Relaxed structures: Cs3Ag3P2

One point defect at a time was put into Cs3Ag3P2: Cs vacancy (14-fold site); Cs interstitial. The perfect cell has 32 atoms. Its lattice was held, and the atoms relaxed.

Cs3Ag3P2 (R-3m), relaxed in r2SCAN+SOC:
{"group": "R-3m", "cell": {"a": 6.397, "c": 21.56}, "sites": [["Ag", "9d", 0, 0.5, 0.5], ["Cs", "3a", 0, 0, 0], ["Cs", "6c", 0, 0, 0.4072], ["P", "6c", 0, 0, 0.241]]}

A neutral Cs vacancy (14-fold site) in Cs3Ag3P2 (R-3m), 32-atom cell, relaxed in r2SCAN:
{"group": "R3m", "cell": {"a": 12.797, "c": 21.568}, "sites": [["Ag", "9b", 0.0805, 0.1609, 0.1674], ["Ag", "9b", 0.1599, 0.0799, 0.8316], ["Ag", "18c", 0.0882, 0.4105, 0.1687], ["Cs", "3a", 0, 0, 0.0034], ["Cs", "3a", 0, 0, 0.5884], ["Cs", "9b", 0.0041, 0.502, 0.5898], ["Cs", "9b", 0.0081, 0.504, 0.3999], ["Cs", "9b", 0.0645, 0.5322, 0.016], ["P", "3a", 0, 0, 0.245], ["P", "3a", 0, 0, 0.7544], ["P", "9b", 0.0107, 0.5053, 0.758], ["P", "9b", 0.1677, 0.3354, 0.5671]]}

A neutral Cs vacancy (14-fold site) in Cs3Ag3P2 (R-3m), 32-atom cell, relaxed in PBEsol:
{"group": "R3m", "cell": {"a": 12.543, "c": 21.303}, "sites": [["Ag", "9b", 0.0807, 0.1615, 0.1672], ["Ag", "9b", 0.1603, 0.0801, 0.8314], ["Ag", "18c", 0.0877, 0.4099, 0.1689], ["Cs", "3a", 0, 0, 0.0028], ["Cs", "3a", 0, 0, 0.589], ["Cs", "9b", 0.0042, 0.5021, 0.5901], ["Cs", "9b", 0.0075, 0.5038, 0.4], ["Cs", "9b", 0.0653, 0.5326, 0.0159], ["P", "3a", 0, 0, 0.2457], ["P", "3a", 0, 0, 0.7531], ["P", "9b", 0.0099, 0.505, 0.7566], ["P", "9b", 0.1677, 0.3354, 0.5685]]}

A neutral Cs vacancy (14-fold site) in Cs3Ag3P2 (R-3m), 32-atom cell, relaxed in r2SCAN+SOC:
{"group": "R3m", "cell": {"a": 12.794, "c": 21.56}, "sites": [["Ag", "9b", 0.0805, 0.161, 0.1675], ["Ag", "9b", 0.1599, 0.08, 0.8316], ["Ag", "18c", 0.0882, 0.4103, 0.1688], ["Cs", "3a", 0, 0, 0.0034], ["Cs", "3a", 0, 0, 0.5883], ["Cs", "9b", 0.0041, 0.5021, 0.5897], ["Cs", "9b", 0.0081, 0.5041, 0.3999], ["Cs", "9b", 0.0646, 0.5323, 0.0161], ["P", "3a", 0, 0, 0.245], ["P", "3a", 0, 0, 0.7544], ["P", "9b", 0.0108, 0.5054, 0.758], ["P", "9b", 0.1676, 0.3353, 0.567]]}

A neutral Cs interstitial in Cs3Ag3P2 (R-3m), 32-atom cell, relaxed in r2SCAN:
33
Lattice="-6.3983 -3.694 7.1892 -6.3983 3.694 -7.1892 0 -7.3881 -7.1892" pbc="T T T"
Ag -5.09 -3.028 -11.086
P -6.697 -3.955 -9.449
Cs -3.63 -5.424 -8.969
Cs -6.431 -0.564 -8.971
Cs -9.694 -5.684 -8.806
Cs -0.769 -6.056 -7.189
Cs -9.557 -1.91 -7.19
Cs -3.16 -1.915 -7.189
Cs -5.553 2.23 -7.189
Cs -6.542 -3.866 -5.737
P -9.772 -5.732 -5.293
P -3.387 -5.341 -5.257
P -6.241 -0.395 -5.256
Ag -1.863 -6.457 -3.703
Ag -6.448 1.483 -3.703
Ag -8.104 -6.441 -3.614
Ag -4.887 -6.312 -3.595
Ag -9.552 -3.931 -3.615
Ag -3.167 -3.591 -3.575
Ag -7.833 -1.209 -3.595
Ag -4.617 -1.082 -3.574
Ag -6.273 -9.003 -3.486
Ag -10.857 -1.063 -3.486
P -6.478 -7.125 -1.932
P -9.334 -2.181 -1.933
P -2.947 -1.791 -1.896
Cs -6.178 -3.655 -1.453
Cs -6.364 -0.067 0
Cs -3.027 -1.835 1.617
Cs -6.284 -6.957 1.78
Cs -9.093 -2.101 1.782
P -6.023 -3.566 2.26
Ag -7.629 -4.494 3.897

A neutral Cs interstitial in Cs3Ag3P2 (R-3m), 32-atom cell, relaxed in PBEsol:
33
Lattice="-6.2715 -3.6209 7.101 -6.2715 3.6209 -7.101 0 -7.2417 -7.101" pbc="T T T"
Ag -4.981 -2.962 -10.956
P -6.556 -3.872 -9.311
Cs -3.546 -5.315 -8.86
Cs -6.305 -0.545 -8.859
Cs -9.498 -5.572 -8.7
Cs -0.753 -5.937 -7.101
Cs -9.371 -1.878 -7.1
Cs -3.099 -1.875 -7.101
Cs -5.443 2.185 -7.101
Cs -6.411 -3.788 -5.683
P -9.564 -5.608 -5.254
P -3.323 -5.236 -5.221
P -6.121 -0.391 -5.221
Ag -1.816 -6.321 -3.662
Ag -6.306 1.457 -3.662
Ag -7.928 -6.317 -3.578
Ag -4.795 -6.179 -3.55
Ag -9.361 -3.837 -3.578
Ag -7.673 -1.193 -3.55
Ag -3.108 -3.534 -3.523
Ag -4.539 -1.054 -3.523
Ag -6.161 -8.83 -3.439
Ag -10.652 -1.052 -3.439
P -6.347 -6.982 -1.88
P -9.144 -2.136 -1.88
P -2.905 -1.763 -1.847
Cs -6.057 -3.584 -1.418
Cs -6.231 -0.065 0
Cs -2.969 -1.802 1.599
Cs -6.167 -6.828 1.76
Cs -8.919 -2.054 1.758
P -5.911 -3.5 2.21
Ag -7.487 -4.409 3.855

A neutral Cs interstitial in Cs3Ag3P2 (R-3m), 32-atom cell, relaxed in r2SCAN+SOC:
33
Lattice="-6.397 -3.6933 7.1867 -6.397 3.6933 -7.1867 0 -7.3866 -7.1867" pbc="T T T"
Ag -5.095 -3.031 -11.083
P -6.7 -3.957 -9.444
Cs -3.628 -5.419 -8.967
Cs -6.429 -0.565 -8.968
Cs -9.694 -5.685 -8.801
Cs -0.769 -6.055 -7.187
Cs -9.556 -1.912 -7.187
Cs -3.16 -1.914 -7.187
Cs -5.552 2.229 -7.187
Cs -6.542 -3.866 -5.729
P -9.774 -5.732 -5.289
P -3.386 -5.338 -5.254
P -6.239 -0.396 -5.254
Ag -1.863 -6.457 -3.703
Ag -6.447 1.483 -3.703
Ag -8.105 -6.439 -3.611
Ag -4.884 -6.313 -3.593
Ag -9.552 -3.933 -3.611
Ag -3.165 -3.587 -3.576
Ag -7.833 -1.206 -3.593
Ag -4.612 -1.081 -3.575
Ag -6.271 -9.002 -3.484
Ag -10.855 -1.062 -3.484
P -6.478 -7.123 -1.933
P -9.331 -2.182 -1.933
P -2.943 -1.788 -1.898
Cs -6.175 -3.654 -1.457
Cs -6.36 -0.067 0
Cs -3.024 -1.834 1.614
Cs -6.287 -6.955 1.781
Cs -9.091 -2.102 1.781
P -6.017 -3.562 2.258
Ag -7.622 -4.489 3.897
